Relaxed structures: Pnma Ni2Si(001) on R-3m YOF(01-12)

4 cells of Ni2Si(001) on 3 of YOF(01-12), with [010] along [2-1-10]; the film is strained by +2.4% and +1.5% in the plane and −1.2% along its normal. The learned potential PET-MAD placed the film on the substrate, for up to three pairs of terminations. DFT then relaxed up to 6 Å on each side of the interface, with the rest of the substrate held and the rest of the film rigid, and the same atoms of each slab alone.

The interface (36 F, 64 Ni, 36 O, 32 Si and 36 Y atoms), relaxed in r2SCAN+rVV10:
204
Lattice="3.786 0 0 0 19.9408 0 0 0 44.8" pbc="T T F"
F 1.893 1.251 6.51
F 1.893 7.898 6.51
F 1.893 14.545 6.51
O 0.002 4.604 6.651
O 0.002 11.251 6.651
O 0.002 17.898 6.651
Y 0.003 2.542 7.398
Y 1.894 5.513 7.413
Y 0.003 9.189 7.398
Y 1.894 12.16 7.413
Y 0.003 15.836 7.398
Y 1.894 18.807 7.413
F 0 0.275 8.128
F 0 6.922 8.128
F 0 13.569 8.128
O 1.895 3.366 8.238
O 1.895 10.013 8.238
O 1.895 16.66 8.238
O 1.894 5.735 9.667
O 1.894 12.382 9.667
O 1.894 19.029 9.667
F 0.003 2.275 9.751
F 0.003 8.922 9.751
F 0.003 15.569 9.751
Y 1.893 3.607 10.455
Y 0 6.622 10.529
Y 1.893 10.254 10.455
Y 0 13.269 10.529
Y 1.893 16.901 10.455
Y 0 19.916 10.529
F 1.894 1.315 11.224
F 1.894 7.962 11.224
F 1.894 14.609 11.224
O 0 4.492 11.301
O 0 11.139 11.301
O 0 17.786 11.301
O 0 0.181 12.798
O 0 6.828 12.798
O 0 13.475 12.798
F 1.893 3.334 12.857
F 1.893 9.981 12.857
F 1.893 16.628 12.857
Y 0 4.681 13.546
Y 0 11.328 13.546
Y 0 17.975 13.546
Y 1.893 1.065 13.648
Y 1.893 7.712 13.648
Y 1.893 14.359 13.648
F 0 2.412 14.336
F 0 9.059 14.336
F 0 15.706 14.336
O 1.893 5.565 14.395
O 1.893 12.212 14.395
O 1.893 18.859 14.395
O 1.893 1.259 15.895
O 1.893 7.906 15.895
O 1.893 14.553 15.895
F 0 4.412 15.954
F 0 11.059 15.954
F 0 17.706 15.954
Y 1.893 5.76 16.642
Y 1.893 12.406 16.642
Y 1.893 19.053 16.642
Y 0 2.143 16.744
Y 0 8.79 16.744
Y 0 15.437 16.744
F 1.893 3.49 17.432
F 1.893 10.137 17.432
F 1.893 16.784 17.432
O 0 6.644 17.491
O 0 13.291 17.491
O 0 19.938 17.491
O 0.001 2.349 19
O 3.786 8.999 18.999
F 1.892 12.141 19.045
O 0.001 15.648 18.989
F 1.893 18.771 19.048
F 1.893 5.445 19.07
Y 0 0.197 19.693
Y 0.001 13.499 19.742
Y 3.785 6.845 19.769
Y 1.893 9.844 19.843
Y 1.894 16.487 19.846
Y 1.893 3.231 19.879
O 1.893 1.056 20.552
F 0 4.538 20.629
O 1.892 7.698 20.58
F 0 11.312 20.581
O 1.893 14.381 20.592
F 0 17.857 20.562
O 1.892 9.984 22.032
F 0 19.896 22.047
F 3.783 6.614 22.131
O 1.893 16.671 22.117
O 1.894 3.286 22.173
F 0 13.589 22.189
Y 1.893 1.176 22.76
Y 1.892 7.907 22.919
Y 3.785 10.906 22.864
Y 1.893 14.555 22.9
Y 3.785 17.696 22.888
Y 0.002 4.37 23.029
F 1.892 12.297 23.162
F 1.895 5.578 23.312
F 1.893 18.956 23.449
O 3.785 8.872 23.66
O 0 1.822 23.835
O 0 15.652 23.941
Si 3.786 2.095 25.5
Si 3.785 16.278 25.545
Ni 3.785 9.133 25.646
Si 3.785 6.556 25.659
Si 3.784 11.56 25.692
Ni 3.785 18.534 25.918
Ni 3.786 4.245 25.965
Ni 3.784 13.803 26.062
Ni 1.893 2.615 26.596
Ni 1.892 7.418 26.607
Ni 1.892 17.055 26.566
Ni 1.891 12.273 26.769
Si 1.892 9.711 26.874
Si 1.892 19.402 26.904
Si 1.892 4.905 26.95
Si 1.891 14.584 26.957
Ni 3.784 0.787 27.334
Ni 3.784 15.714 27.724
Ni 3.785 5.843 27.833
Ni 3.785 10.732 27.764
Ni 3.785 8.295 28.164
Ni 3.785 3.287 28.276
Ni 3.785 18.249 28.33
Ni 3.785 13.196 28.429
Si 1.892 2.049 28.839
Si 1.892 7.05 28.902
Si 1.892 17.002 28.896
Si 1.892 11.927 28.991
Ni 1.892 4.704 29.242
Ni 1.892 9.633 29.219
Ni 1.892 14.713 29.241
Ni 1.892 19.724 29.193
Ni 3.785 1.458 30.042
Ni 3.785 6.489 30.139
Ni 3.785 16.458 30.122
Ni 3.785 11.351 30.162
Si 3.785 4.181 30.448
Si 3.785 9.084 30.414
Si 3.785 14.199 30.482
Si 3.785 19.156 30.46
Ni 1.892 2.92 31.098
Ni 1.892 7.905 31.098
Ni 1.892 12.89 31.098
Ni 1.892 17.875 31.098
Ni 1.892 0.425 31.704
Ni 1.892 5.41 31.704
Ni 1.892 10.395 31.704
Ni 1.892 15.381 31.704
Si 3.784 1.649 32.357
Si 3.784 6.635 32.357
Si 3.784 11.62 32.357
Si 3.784 16.605 32.357
Ni 3.784 3.963 32.714
Ni 3.784 8.948 32.714
Ni 3.784 13.934 32.714
Ni 3.784 18.919 32.714
Ni 1.89 2.272 33.537
Ni 1.89 7.257 33.537
Ni 1.89 12.242 33.537
Ni 1.89 17.227 33.537
Si 1.891 4.57 33.87
Si 1.891 9.555 33.87
Si 1.891 14.54 33.87
Si 1.891 19.526 33.87
Ni 3.782 0.854 34.556
Ni 3.782 5.839 34.556
Ni 3.782 10.824 34.556
Ni 3.782 15.809 34.556
Ni 3.783 3.342 35.165
Ni 3.783 8.328 35.165
Ni 3.783 13.313 35.165
Ni 3.783 18.298 35.165
Si 1.891 2.072 35.792
Si 1.891 7.057 35.792
Si 1.891 12.042 35.792
Si 1.891 17.027 35.792
Ni 1.89 4.794 36.068
Ni 1.89 9.779 36.068
Ni 1.89 14.764 36.068
Ni 1.89 19.75 36.068
Ni 3.783 1.543 37.032
Ni 3.783 6.528 37.032
Ni 3.783 11.513 37.032
Ni 3.783 16.499 37.032
Si 3.784 4.253 37.529
Si 3.784 9.238 37.529
Si 3.784 14.223 37.529
Si 3.784 19.208 37.529
Ni 1.891 2.983 37.831
Ni 1.891 7.969 37.831
Ni 1.891 12.954 37.831
Ni 1.891 17.939 37.831
Ni 1.889 0.518 38.28
Ni 1.889 5.504 38.28
Ni 1.889 10.489 38.28
Ni 1.889 15.474 38.28

The strained slab of Pnma Ni2Si(001) alone (64 Ni and 32 Si atoms), relaxed in r2SCAN+rVV10:
96
Lattice="3.786 0 0 0 19.9408 0 0 0 25.92" pbc="T T F"
Si 3.783 6.695 6.606
Si 3.783 11.541 6.594
Si 3.783 16.331 6.579
Si 3.783 2.006 6.66
Ni 3.783 4.285 6.878
Ni 3.783 9.06 6.931
Ni 3.783 13.931 6.924
Ni 3.783 18.633 6.985
Ni 1.89 2.61 7.665
Ni 1.89 7.444 7.688
Ni 1.89 12.313 7.675
Ni 1.89 17.11 7.667
Si 1.89 4.876 7.945
Si 1.89 9.748 7.942
Si 1.89 14.619 7.953
Si 1.89 19.432 7.976
Ni 3.783 0.797 8.55
Ni 3.783 5.899 8.769
Ni 3.783 10.823 8.765
Ni 3.783 15.747 8.79
Ni 3.783 3.339 9.262
Ni 3.783 8.333 9.33
Ni 3.783 13.265 9.32
Ni 3.783 18.247 9.379
Si 1.89 2.091 9.881
Si 1.89 7.065 9.945
Si 1.89 12.034 9.944
Si 1.89 16.99 9.953
Ni 1.89 19.749 10.247
Ni 1.89 4.749 10.251
Ni 1.89 9.742 10.258
Ni 1.89 14.694 10.26
Ni 3.783 1.517 11.089
Ni 3.783 6.481 11.159
Ni 3.783 11.471 11.159
Ni 3.784 16.444 11.167
Si 3.783 4.19 11.457
Si 3.783 9.198 11.48
Si 3.783 14.172 11.475
Si 3.783 19.198 11.488
Ni 1.89 2.95 12.122
Ni 1.89 7.936 12.122
Ni 1.89 12.921 12.122
Ni 1.89 17.906 12.122
Ni 1.891 0.456 12.728
Ni 1.891 5.441 12.728
Ni 1.891 10.426 12.728
Ni 1.891 15.411 12.728
Si 3.783 1.68 13.382
Si 3.783 6.665 13.382
Si 3.783 11.651 13.382
Si 3.783 16.636 13.382
Ni 3.783 3.994 13.739
Ni 3.783 8.979 13.739
Ni 3.783 13.964 13.739
Ni 3.783 18.95 13.739
Ni 1.889 2.303 14.561
Ni 1.889 7.288 14.561
Ni 1.889 12.273 14.561
Ni 1.889 17.258 14.561
Si 1.889 4.601 14.894
Si 1.889 9.586 14.894
Si 1.889 14.571 14.894
Si 1.889 19.556 14.894
Ni 3.78 0.885 15.581
Ni 3.78 5.87 15.581
Ni 3.78 10.855 15.581
Ni 3.78 15.84 15.581
Ni 3.781 3.373 16.189
Ni 3.781 8.358 16.189
Ni 3.781 13.344 16.189
Ni 3.781 18.329 16.189
Si 1.889 2.103 16.816
Si 1.889 7.088 16.816
Si 1.889 12.073 16.816
Si 1.889 17.058 16.816
Ni 1.888 4.825 17.092
Ni 1.888 9.81 17.092
Ni 1.888 14.795 17.092
Ni 1.888 19.78 17.092
Ni 3.782 1.574 18.056
Ni 3.782 6.559 18.056
Ni 3.782 11.544 18.056
Ni 3.782 16.529 18.056
Si 3.782 4.283 18.554
Si 3.782 9.268 18.554
Si 3.782 14.254 18.554
Si 3.782 19.239 18.554
Ni 1.889 3.014 18.855
Ni 1.889 7.999 18.855
Ni 1.889 12.985 18.855
Ni 1.889 17.97 18.855
Ni 1.888 0.549 19.304
Ni 1.888 5.534 19.304
Ni 1.888 10.52 19.304
Ni 1.888 15.505 19.304

The interface (36 F, 64 Ni, 36 O, 32 Si and 36 Y atoms), relaxed in r2SCAN+rVV10:
204
Lattice="3.786 0 0 0 19.9408 0 0 0 44.8" pbc="T T F"
F 1.893 1.251 6.513
F 1.893 7.898 6.513
F 1.893 14.545 6.513
O 0.002 4.604 6.654
O 0.002 11.251 6.654
O 0.002 17.898 6.654
Y 0.003 2.542 7.401
Y 1.894 5.513 7.416
Y 0.003 9.189 7.401
Y 1.894 12.16 7.416
Y 0.003 15.836 7.401
Y 1.894 18.807 7.416
F 0 0.275 8.131
F 0 6.922 8.131
F 0 13.569 8.131
O 1.895 3.366 8.241
O 1.895 10.013 8.241
O 1.895 16.66 8.241
O 1.894 5.735 9.67
O 1.894 12.382 9.67
O 1.894 19.029 9.67
F 0.003 2.275 9.754
F 0.003 8.922 9.754
F 0.003 15.569 9.754
Y 1.893 3.607 10.457
Y 0 6.622 10.531
Y 1.893 10.254 10.457
Y 0 13.269 10.531
Y 1.893 16.901 10.457
Y 0 19.916 10.531
F 1.894 1.315 11.227
F 1.894 7.962 11.227
F 1.894 14.609 11.227
O 0 4.492 11.303
O 0 11.139 11.303
O 0 17.786 11.303
O 0 0.181 12.801
O 0 6.828 12.801
O 0 13.475 12.801
F 1.893 3.334 12.86
F 1.893 9.981 12.86
F 1.893 16.628 12.86
Y 0 4.681 13.548
Y 0 11.328 13.548
Y 0 17.975 13.548
Y 1.893 1.065 13.65
Y 1.893 7.712 13.65
Y 1.893 14.359 13.65
F 0 2.412 14.338
F 0 9.059 14.338
F 0 15.706 14.338
O 1.893 5.565 14.398
O 1.893 12.212 14.398
O 1.893 18.859 14.398
O 1.893 1.259 15.897
O 1.893 7.906 15.897
O 1.893 14.553 15.897
F 0 4.412 15.957
F 0 11.059 15.957
F 0 17.706 15.957
Y 1.893 5.76 16.645
Y 1.893 12.406 16.645
Y 1.893 19.053 16.645
Y 0 2.143 16.747
Y 0 8.79 16.747
Y 0 15.437 16.747
F 1.893 3.49 17.435
F 1.893 10.137 17.435
F 1.893 16.784 17.435
O 0 6.644 17.494
O 0 13.291 17.494
O 0 19.938 17.494
O 0.057 2.341 19.022
O 3.771 8.959 18.989
F 1.85 12.153 19.046
O 3.735 15.658 18.985
F 1.882 18.785 19.044
F 1.938 5.453 19.097
Y 0.053 0.168 19.731
Y 3.721 13.507 19.71
Y 0 6.843 19.791
Y 1.863 9.846 19.825
Y 1.966 3.213 19.885
Y 1.835 16.532 19.857
F 3.721 11.201 20.479
O 1.963 1.041 20.594
O 1.894 7.721 20.622
O 1.817 14.409 20.553
F 3.712 17.865 20.568
F 0.107 4.547 20.662
O 1.772 10.07 22.032
F 3.665 13.214 22.018
O 1.77 16.762 22.126
O 2.078 3.3 22.175
F 0.032 6.644 22.205
F 0.141 19.821 22.165
Y 2.098 1.166 22.814
Y 3.687 11.017 22.835
Y 1.698 14.512 22.788
Y 1.773 8.002 22.925
Y 0.189 4.256 23.043
Y 3.687 17.508 23.038
F 2.025 5.607 23.442
F 1.782 12.326 23.416
O 3.574 15.364 23.543
O 3.597 8.953 23.724
F 2.031 18.966 23.744
O 0.254 2.011 23.814
Ni 2.951 9.899 25.36
Ni 2.954 15.067 25.393
Si 0.516 1.611 25.526
Ni 2.603 5.169 25.457
Ni 2.404 0.135 25.659
Si 1.031 11.1 25.97
Si 0.718 6.246 26.079
Si 1.028 16.103 26.055
Ni 0.712 3.777 26.324
Ni 0.98 13.504 26.316
Ni 0.93 8.548 26.371
Ni 0.747 18.362 26.36
Ni 2.536 2.131 26.928
Ni 2.888 11.828 27.045
Ni 2.673 6.978 27.196
Ni 2.825 16.794 27.204
Si 2.646 4.3 27.519
Si 2.791 9.231 27.52
Si 2.827 14.103 27.467
Si 2.661 19.019 27.562
Ni 0.731 0.502 27.939
Ni 0.901 10.427 28.22
Ni 0.9 15.374 28.248
Ni 0.78 5.5 28.279
Ni 0.782 2.987 28.728
Ni 0.815 7.959 28.8
Ni 0.878 12.896 28.758
Ni 0.85 17.919 28.807
Si 2.686 1.718 29.238
Si 2.715 6.693 29.441
Si 2.763 11.683 29.374
Si 2.735 16.627 29.444
Ni 2.744 14.347 29.739
Ni 2.71 4.407 29.77
Ni 2.734 9.41 29.769
Ni 2.718 19.421 29.753
Ni 0.813 1.159 30.533
Ni 0.832 6.136 30.644
Ni 0.852 11.122 30.617
Ni 0.835 16.099 30.633
Si 0.833 3.841 30.938
Si 0.833 8.826 30.938
Si 0.833 13.811 30.938
Si 0.833 18.797 30.938
Ni 2.726 2.615 31.59
Ni 2.726 7.601 31.59
Ni 2.726 12.586 31.59
Ni 2.726 17.571 31.59
Ni 2.725 0.121 32.201
Ni 2.725 5.106 32.201
Ni 2.725 10.091 32.201
Ni 2.725 15.077 32.201
Si 0.833 1.345 32.853
Si 0.833 6.33 32.853
Si 0.833 11.316 32.853
Si 0.833 16.301 32.853
Ni 0.833 3.659 33.207
Ni 0.833 8.645 33.207
Ni 0.833 13.63 33.207
Ni 0.833 18.615 33.207
Ni 2.725 1.959 34.027
Ni 2.725 6.944 34.027
Ni 2.725 11.93 34.027
Ni 2.725 16.915 34.027
Si 2.726 4.247 34.418
Si 2.726 9.232 34.418
Si 2.726 14.218 34.418
Si 2.726 19.203 34.418
Ni 0.832 0.516 35.043
Ni 0.832 5.501 35.043
Ni 0.832 10.486 35.043
Ni 0.832 15.471 35.043
Ni 0.833 3.016 35.599
Ni 0.833 8.001 35.599
Ni 0.833 12.986 35.599
Ni 0.833 17.972 35.599
Si 2.727 1.732 36.266
Si 2.727 6.717 36.266
Si 2.727 11.703 36.266
Si 2.727 16.688 36.266
Ni 2.725 4.505 36.707
Ni 2.725 9.49 36.707
Ni 2.725 14.475 36.707
Ni 2.725 19.46 36.707
Ni 0.833 1.137 37.477
Ni 0.833 6.122 37.477
Ni 0.833 11.107 37.477
Ni 0.833 16.092 37.477
Si 0.831 3.767 37.84
Si 0.831 8.752 37.84
Si 0.831 13.738 37.84
Si 0.831 18.723 37.84
Ni 2.724 2.608 38.292
Ni 2.724 7.593 38.292
Ni 2.724 12.579 38.292
Ni 2.724 17.564 38.292

The strained slab of Pnma Ni2Si(001) alone (64 Ni and 32 Si atoms), relaxed in r2SCAN+rVV10:
96
Lattice="3.786 0 0 0 19.9408 0 0 0 25.92" pbc="T T F"
Ni 2.694 0.053 6.578
Ni 2.694 5.04 6.567
Ni 2.694 10.015 6.559
Ni 2.694 14.998 6.569
Si 0.801 1.227 7.005
Si 0.801 6.209 7.004
Si 0.801 11.181 7.003
Si 0.801 16.169 7.005
Ni 0.801 3.555 7.39
Ni 0.801 8.536 7.391
Ni 0.801 13.511 7.391
Ni 0.801 18.499 7.391
Ni 2.694 1.939 8.177
Ni 2.694 6.921 8.177
Ni 2.694 11.895 8.174
Ni 2.694 16.882 8.174
Si 2.693 4.159 8.583
Si 2.693 9.145 8.582
Si 2.693 14.116 8.585
Si 2.694 19.101 8.587
Ni 0.801 0.452 9.253
Ni 0.801 5.44 9.257
Ni 0.801 10.422 9.259
Ni 0.801 15.405 9.257
Ni 0.8 2.936 9.828
Ni 0.8 7.92 9.829
Ni 0.8 12.903 9.831
Ni 0.8 17.889 9.83
Si 2.693 1.671 10.448
Si 2.693 6.657 10.449
Si 2.693 11.64 10.45
Si 2.693 16.625 10.449
Ni 2.693 4.384 10.823
Ni 2.693 9.367 10.823
Ni 2.693 14.353 10.823
Ni 2.693 19.34 10.823
Ni 0.8 1.112 11.674
Ni 0.8 6.097 11.675
Ni 0.8 11.082 11.676
Ni 0.8 16.067 11.675
Si 0.801 3.799 12.004
Si 0.801 8.784 12.004
Si 0.801 13.77 12.004
Si 0.801 18.755 12.004
Ni 2.694 2.574 12.656
Ni 2.694 7.559 12.656
Ni 2.694 12.544 12.656
Ni 2.694 17.529 12.656
Ni 2.693 0.08 13.267
Ni 2.693 5.065 13.267
Ni 2.693 10.05 13.267
Ni 2.693 15.035 13.267
Si 0.801 1.304 13.919
Si 0.801 6.289 13.919
Si 0.801 11.274 13.919
Si 0.801 16.259 13.919
Ni 0.801 3.618 14.273
Ni 0.801 8.603 14.273
Ni 0.801 13.588 14.273
Ni 0.801 18.573 14.273
Ni 2.693 1.918 15.092
Ni 2.693 6.903 15.092
Ni 2.693 11.888 15.092
Ni 2.693 16.873 15.092
Si 2.694 4.206 15.483
Si 2.694 9.191 15.483
Si 2.694 14.176 15.483
Si 2.694 19.161 15.483
Ni 0.799 0.474 16.109
Ni 0.799 5.459 16.109
Ni 0.799 10.444 16.109
Ni 0.799 15.43 16.109
Ni 0.801 2.974 16.664
Ni 0.801 7.96 16.664
Ni 0.801 12.945 16.664
Ni 0.801 17.93 16.664
Si 2.695 1.691 17.331
Si 2.695 6.676 17.331
Si 2.695 11.661 17.331
Si 2.695 16.646 17.331
Ni 2.693 4.463 17.772
Ni 2.693 9.448 17.772
Ni 2.693 14.434 17.772
Ni 2.693 19.419 17.772
Ni 0.801 1.095 18.543
Ni 0.801 6.08 18.543
Ni 0.801 11.065 18.543
Ni 0.801 16.051 18.543
Si 0.798 3.726 18.905
Si 0.798 8.711 18.905
Si 0.798 13.696 18.905
Si 0.798 18.681 18.905
Ni 2.692 2.567 19.357
Ni 2.692 7.552 19.357
Ni 2.692 12.537 19.357
Ni 2.692 17.522 19.357

The interface (36 F, 64 Ni, 36 O, 32 Si and 36 Y atoms), relaxed in r2SCAN+rVV10:
204
Lattice="3.786 0 0 0 19.9408 0 0 0 46.08" pbc="T T F"
F 1.893 1.251 7.126
F 1.893 7.898 7.126
F 1.893 14.545 7.126
O 0.002 4.604 7.268
O 0.002 11.251 7.268
O 0.002 17.898 7.268
Y 0.003 2.542 8.014
Y 1.894 5.513 8.03
Y 0.003 9.189 8.014
Y 1.894 12.16 8.03
Y 0.003 15.836 8.014
Y 1.894 18.807 8.03
F 0 0.275 8.745
F 0 6.922 8.745
F 0 13.569 8.745
O 1.895 3.366 8.854
O 1.895 10.013 8.854
O 1.895 16.66 8.854
O 1.894 5.735 10.284
O 1.894 12.382 10.284
O 1.894 19.029 10.284
F 0.003 2.275 10.367
F 0.003 8.922 10.367
F 0.003 15.569 10.367
Y 1.893 3.607 11.071
Y 0 6.622 11.145
Y 1.893 10.254 11.071
Y 0 13.269 11.145
Y 1.893 16.901 11.071
Y 0 19.916 11.145
F 1.894 1.315 11.841
F 1.894 7.962 11.841
F 1.894 14.609 11.841
O 0 4.492 11.917
O 0 11.139 11.917
O 0 17.786 11.917
O 0 0.181 13.415
O 0 6.828 13.415
O 0 13.475 13.415
F 1.893 3.334 13.474
F 1.893 9.981 13.474
F 1.893 16.628 13.474
Y 0 4.681 14.162
Y 0 11.328 14.162
Y 0 17.975 14.162
Y 1.893 1.065 14.264
Y 1.893 7.712 14.264
Y 1.893 14.359 14.264
F 0 2.412 14.952
O 1.893 5.565 15.011
F 0 9.059 14.952
O 1.893 12.212 15.011
F 0 15.706 14.952
O 1.893 18.859 15.011
O 1.893 1.259 16.511
O 1.893 7.906 16.511
O 1.893 14.553 16.511
F 0 4.412 16.57
F 0 11.059 16.57
F 0 17.706 16.57
Y 1.893 5.76 17.259
Y 1.893 12.406 17.259
Y 1.893 19.053 17.259
Y 0 2.143 17.36
Y 0 8.79 17.36
Y 0 15.437 17.36
F 1.893 3.49 18.049
F 1.893 10.137 18.049
F 1.893 16.784 18.049
O 0 6.644 18.108
O 0 13.291 18.108
O 0 19.938 18.108
O 0 2.348 19.637
O 0 8.969 19.599
F 1.893 12.141 19.649
O 3.785 15.659 19.607
F 1.893 5.459 19.705
F 1.893 18.787 19.677
Y 3.785 13.492 20.337
Y 0 0.194 20.361
Y 3.785 6.854 20.384
Y 1.893 9.856 20.435
Y 1.893 3.213 20.509
Y 1.892 16.504 20.462
F 3.786 11.218 21.098
O 1.893 1.063 21.232
O 1.893 7.724 21.22
O 1.892 14.371 21.172
F 0 17.9 21.217
F 3.786 4.562 21.257
O 1.892 10.075 22.631
F 3.785 13.237 22.672
O 1.892 16.657 22.695
F 0 0.056 22.794
O 1.892 3.326 22.8
F 3.786 6.66 22.789
Y 0 11.01 23.447
Y 1.892 14.499 23.45
Y 1.892 1.196 23.489
Y 1.892 7.995 23.514
Y 3.785 17.515 23.544
Y 3.785 4.384 23.607
F 1.893 5.653 24.046
F 1.893 18.892 24.038
F 1.892 12.279 24.053
O 3.785 15.381 24.227
O 3.785 8.968 24.261
O 3.785 2.101 24.546
Ni 3.783 9.582 26.141
Ni 3.783 15.065 26.151
Si 3.783 2.262 26.266
Ni 3.78 19.651 26.324
Ni 3.782 4.761 26.444
Si 3.782 7.042 26.612
Si 3.782 11.916 26.579
Si 3.78 17.244 26.659
Ni 1.89 3.381 27.162
Ni 1.889 8.262 27.248
Ni 1.889 13.321 27.161
Ni 1.887 18.388 27.277
Ni 1.887 0.974 27.406
Ni 1.889 10.849 27.657
Ni 1.889 15.923 27.734
Ni 1.888 5.86 27.76
Si 3.782 14.548 28.313
Si 3.782 9.586 28.366
Si 3.782 19.695 28.47
Si 3.781 4.621 28.599
Ni 3.782 2.248 28.681
Ni 3.782 12.28 28.8
Ni 3.782 7.287 28.855
Ni 3.782 17.372 28.863
Ni 1.888 3.943 29.622
Ni 1.889 9.029 29.602
Ni 1.889 13.991 29.582
Ni 1.889 19.035 29.622
Si 1.889 1.66 29.873
Si 1.889 11.679 29.933
Si 1.889 6.728 29.977
Si 1.889 16.682 29.959
Ni 3.782 0.513 30.63
Ni 3.782 10.459 30.594
Ni 3.782 15.442 30.565
Ni 3.782 5.49 30.677
Ni 3.781 2.984 31.193
Ni 3.782 7.988 31.24
Ni 3.782 12.962 31.218
Ni 3.782 17.954 31.252
Si 1.889 4.213 31.867
Si 1.889 9.198 31.867
Si 1.889 14.183 31.867
Si 1.889 19.168 31.867
Ni 1.889 1.541 32.224
Ni 1.889 6.526 32.224
Ni 1.889 11.511 32.224
Ni 1.889 16.497 32.224
Ni 3.781 4.856 33.056
Ni 3.781 9.842 33.056
Ni 3.781 14.827 33.056
Ni 3.781 19.812 33.056
Si 3.781 2.184 33.411
Si 3.781 7.169 33.411
Si 3.781 12.154 33.411
Si 3.781 17.14 33.411
Ni 1.888 3.409 34.063
Ni 1.888 8.395 34.063
Ni 1.888 13.38 34.063
Ni 1.888 18.365 34.063
Ni 1.889 0.916 34.633
Ni 1.889 5.901 34.633
Ni 1.889 10.886 34.633
Ni 1.889 15.871 34.633
Si 3.783 4.702 35.349
Si 3.783 9.688 35.349
Si 3.783 14.673 35.349
Si 3.783 19.658 35.349
Ni 3.783 2.365 35.658
Ni 3.783 7.35 35.658
Ni 3.783 12.335 35.658
Ni 3.783 17.321 35.658
Ni 1.889 4.082 36.474
Ni 1.889 9.067 36.474
Ni 1.889 14.052 36.474
Ni 1.889 19.038 36.474
Si 1.891 1.731 36.799
Si 1.891 6.716 36.799
Si 1.891 11.701 36.799
Si 1.891 16.686 36.799
Ni 3.782 0.5 37.66
Ni 3.782 5.485 37.66
Ni 3.782 10.47 37.66
Ni 3.782 15.455 37.66
Ni 3.782 3.043 38.045
Ni 3.782 8.028 38.045
Ni 3.782 13.014 38.045
Ni 3.782 17.999 38.045
Si 1.89 4.261 38.741
Si 1.89 9.246 38.741
Si 1.89 14.231 38.741
Si 1.89 19.216 38.741
Ni 1.889 1.651 38.945
Ni 1.889 6.636 38.945
Ni 1.889 11.622 38.945
Ni 1.889 16.607 38.945

The strained slab of Pnma Ni2Si(001) alone (64 Ni and 32 Si atoms), relaxed in r2SCAN+rVV10:
96
Lattice="3.786 0 0 0 19.9408 0 0 0 25.92" pbc="T T F"
Ni 3.781 4.843 6.644
Ni 3.78 9.821 6.645
Ni 3.781 14.813 6.649
Ni 3.781 19.797 6.642
Si 3.781 2.199 6.873
Si 3.78 7.186 6.874
Si 3.78 12.164 6.874
Si 3.78 17.158 6.874
Ni 1.888 3.421 7.526
Ni 1.887 8.406 7.532
Ni 1.887 13.389 7.521
Ni 1.887 18.379 7.527
Ni 1.888 0.98 7.943
Ni 1.887 10.948 7.949
Ni 1.888 5.963 7.95
Ni 1.887 15.935 7.955
Si 3.781 4.676 8.789
Si 3.781 9.663 8.79
Si 3.781 14.654 8.793
Si 3.781 19.637 8.787
Ni 3.781 2.347 9.137
Ni 3.781 7.335 9.138
Ni 3.78 12.323 9.135
Ni 3.781 17.31 9.138
Ni 1.888 4.043 9.93
Ni 1.888 9.033 9.932
Ni 1.888 14.013 9.93
Ni 1.888 19.005 9.929
Si 1.888 1.731 10.268
Si 1.888 6.718 10.268
Si 1.887 11.701 10.267
Si 1.888 16.692 10.269
Ni 3.781 0.522 10.944
Ni 3.781 5.508 10.944
Ni 3.78 10.495 10.946
Ni 3.781 15.481 10.947
Ni 3.781 3.022 11.555
Ni 3.781 8.007 11.555
Ni 3.781 12.993 11.554
Ni 3.781 17.977 11.556
Si 1.888 4.239 12.195
Si 1.888 9.224 12.195
Si 1.888 14.21 12.195
Si 1.888 19.195 12.195
Ni 1.888 1.568 12.552
Ni 1.888 6.553 12.552
Ni 1.888 11.538 12.552
Ni 1.888 16.523 12.552
Ni 3.78 4.883 13.384
Ni 3.78 9.868 13.384
Ni 3.78 14.854 13.384
Ni 3.78 19.839 13.384
Si 3.78 2.211 13.739
Si 3.78 7.196 13.739
Si 3.78 12.181 13.739
Si 3.78 17.166 13.739
Ni 1.887 3.436 14.392
Ni 1.887 8.421 14.392
Ni 1.887 13.406 14.392
Ni 1.887 18.392 14.392
Ni 1.888 0.942 14.961
Ni 1.888 5.928 14.961
Ni 1.888 10.913 14.961
Ni 1.888 15.898 14.961
Si 3.782 4.729 15.678
Si 3.782 9.714 15.678
Si 3.782 14.7 15.678
Si 3.782 19.685 15.678
Ni 3.782 2.392 15.986
Ni 3.782 7.377 15.986
Ni 3.782 12.362 15.986
Ni 3.782 17.347 15.986
Ni 1.888 4.109 16.803
Ni 1.888 9.094 16.803
Ni 1.888 14.079 16.803
Ni 1.888 19.064 16.803
Si 1.89 1.758 17.127
Si 1.89 6.743 17.127
Si 1.89 11.728 17.127
Si 1.89 16.713 17.127
Ni 3.781 0.526 17.988
Ni 3.781 5.512 17.988
Ni 3.781 10.497 17.988
Ni 3.781 15.482 17.988
Ni 3.781 3.07 18.373
Ni 3.781 8.055 18.373
Ni 3.781 13.04 18.373
Ni 3.781 18.025 18.373
Si 1.889 4.287 19.07
Si 1.889 9.272 19.07
Si 1.889 14.258 19.07
Si 1.889 19.243 19.07
Ni 1.888 1.678 19.273
Ni 1.888 6.663 19.273
Ni 1.888 11.648 19.273
Ni 1.888 16.634 19.273
